Relaxed surfaces of Zr5Ge4 (P41212)

Miller indices refer to the conventional cell with roughly a = 7.3 Å, c = 13.2 Å. A slab's termination, or an adsorbate's site, needn't be the most stable one. Unless it was free, the lattice is the bulk crystal's, which may come from another functional.

A (214) slab (80 Ge and 100 Zr atoms), relaxed in r2SCAN with the first 70 atoms held:
180
Lattice="16.2307 0 0 6.4923 18.5153 0 0 0 27.4258" pbc="T T F"
Zr 7.503 1.004 11.454
Ge 7.268 8.406 11.622
Zr 13.603 13.877 11.588
Zr 11.85 16.847 11.636
Zr 12.938 0.672 11.698
Zr 4.251 3.052 11.729
Ge 19.09 13.336 11.702
Ge 21.948 17.743 11.702
Ge 10.464 2.013 11.815
Zr 2.133 0.338 11.94
Ge 9.271 16.081 11.999
Zr 2.69 5.724 12.128
Zr 16.787 14.916 12.062
Zr 8.728 10.96 12.164
Ge 8.059 13.669 12.266
Ge 14.469 16.64 12.342
Ge 11.15 9.426 12.433
Ge 11.623 12.097 12.429
Zr 5.488 12.995 12.425
Zr 17.366 8.457 12.518
Zr 19.523 10.71 12.492
Zr 19.974 15.948 12.529
Ge 14.346 3.034 12.627
Ge 14.746 7.749 12.715
Zr 14.098 10.463 12.822
Zr 16.741 17.942 12.821
Zr 9.109 4.139 12.906
Ge 5.081 0.71 12.984
Zr 5.874 6.181 13.175
Ge 3.713 8.082 13.279
Ge 11.418 5.499 13.372
Zr 9.241 7.55 13.403
Ge 15.505 12.892 13.463
Zr 10.368 14.113 13.634
Ge 16.617 6.058 13.714
Zr 5.982 9.568 13.719
Zr 17.241 3.281 13.768
Ge 17.006 10.683 13.936
Zr 7.111 16.154 13.902
Zr 15.096 0.609 13.95
Ge 8.963 1.504 14.017
Zr 6.446 2.949 14.012
Zr 13.989 5.329 14.043
Ge 12.598 15.612 14.016
Ge 3.972 4.289 14.129
Zr 11.871 2.614 14.254
Ge 19.01 18.357 14.313
Zr 12.428 8 14.442
Zr 10.295 17.193 14.376
Zr 18.466 13.236 14.478
Ge 17.797 15.946 14.581
Ge 1.484 0.401 14.656
Ge 4.658 11.702 14.747
Ge 5.131 14.373 14.743
Zr 15.226 15.271 14.74
Zr 10.873 10.734 14.833
Zr 13.031 12.987 14.806
Zr 13.482 18.225 14.843
Ge 7.854 5.31 14.941
Ge 8.254 10.025 15.029
Zr 3.757 1.703 15.135
Zr 7.606 12.739 15.136
Zr 2.616 6.415 15.22
Ge 14.819 2.987 15.298
Zr 15.612 8.457 15.489
Ge 13.451 10.358 15.593
Ge 4.926 7.775 15.686
Zr 18.979 9.826 15.717
Ge 9.013 15.169 15.777
Zr 20.107 16.389 15.948
Zr 15.604 1.213 7.519
Zr 16.182 6.239 7.997
Ge 16.774 3.567 8.056
Zr 14.082 3.909 8.088
Ge 11.407 3.26 8.212
Ge 17.746 16.871 8.181
Zr 11.21 5.903 8.529
Zr 12.468 17.908 8.525
Ge 8.046 1.026 8.685
Ge 12.411 8.367 8.776
Ge 13.327 1.475 8.971
Zr 2.498 1.709 8.973
Zr 5.88 2.849 9.001
Zr 7.255 9.699 9.056
Zr 2.706 4.827 9.175
Ge 7.161 18.102 9.181
Ge 13.844 6.277 9.279
Zr 18.2 14.502 9.339
Ge 12.287 15.35 9.346
Zr 9.675 16.909 9.347
Zr 20.456 17.289 9.311
Zr 10.689 0.727 9.389
Ge 9.438 11.287 9.351
Zr 9.135 3.445 9.711
Zr 20.112 11.662 9.666
Zr 7.105 12.687 9.713
Ge 15.638 13.812 9.654
Ge 20.966 14.377 9.707
Zr 15.138 16.552 9.705
Ge 17.698 7.169 9.979
Ge 18.251 9.711 10.037
Zr 7.621 6.224 10.129
Zr 9.778 8.539 10.125
Zr 15.155 8.8 10.081
Zr 12.006 10.702 10.061
Ge 14.49 11.527 10.054
Ge 4.616 0.701 10.331
Ge 5.028 5.446 10.38
Zr 10.228 13.757 10.445
Zr 15.604 1.905 10.501
Zr 6.978 15.661 10.554
Zr 4.424 8.181 10.706
Ge 18.059 16.921 10.699
Zr 12.388 3.925 10.927
Ge 10.141 5.837 10.977
Ge 1.634 3.248 11.13
Zr 15.715 5.359 11.117
Ge 5.869 10.637 11.174
Zr 16.881 11.789 11.197
Ge 6.897 3.805 11.389
Zr 12.457 7.304 11.421
Zr 10.753 5.542 16.08
Ge 10.091 8.291 16.073
Zr 15.71 11.894 16.167
Ge 22.378 17.844 16.223
Zr 8.627 2.833 16.274
Zr 16.195 5.229 16.32
Ge 10.472 12.97 16.327
Zr 16.872 18.322 16.345
Ge 2.486 3.807 16.375
Ge 13.669 6.558 16.44
Zr 7.464 7.591 16.361
Ge 6.047 2.139 16.64
Zr 5.376 4.9 16.562
Zr 11.96 15.489 16.622
Zr 13.545 0.943 16.675
Ge 11.277 2.642 16.9
Zr 5.951 10.305 16.867
Ge 11.382 18.242 16.874
Zr 16.716 2.002 17.142
Ge 14.778 16.59 17.07
Zr 8.821 17.543 17.101
Ge 17.585 7.603 17.236
Ge 18.095 12.267 17.2
Zr 20.632 13.061 17.212
Ge 14.363 14.038 17.215
Zr 6.563 15.245 17.237
Zr 17.449 14.964 17.254
Zr 12.279 8.739 17.507
Ge 8.267 5.232 17.574
Zr 9.125 10.608 17.638
Zr 13.496 4.02 17.66
Zr 12.588 11.984 17.707
Ge 14.664 9.924 18.05
Ge 7.125 12.601 17.957
Zr 7.223 0.196 18.19
Ge 18.791 17.381 18.227
Zr 3.788 2.071 18.325
Zr 4.112 7.829 18.272
Ge 19.916 10.592 18.342
Zr 9.169 14.296 18.414
Zr 17.295 9.961 18.593
Ge 20.233 15.367 18.562
Zr 2.122 5.2 18.658
Zr 15.193 7.003 18.713
Zr 9.632 7.418 18.721
Ge 9.386 1.641 18.808
Ge 12.19 6.247 18.804
Zr 21.761 17.858 18.844
Ge 7.178 8.825 18.867
Zr 7.035 3.2 19.033
Zr 10.358 4.231 18.986
Ge 15.876 4.264 18.998
Ge 14.653 1.993 19.174
Ge 1.67 0.513 19.314
Zr 12.066 1.335 19.254
Ge 4.671 4.573 19.361
Zr 6.78 6.256 19.47
Ge 7.866 16.481 19.474
Ge 17.829 7.626 19.755
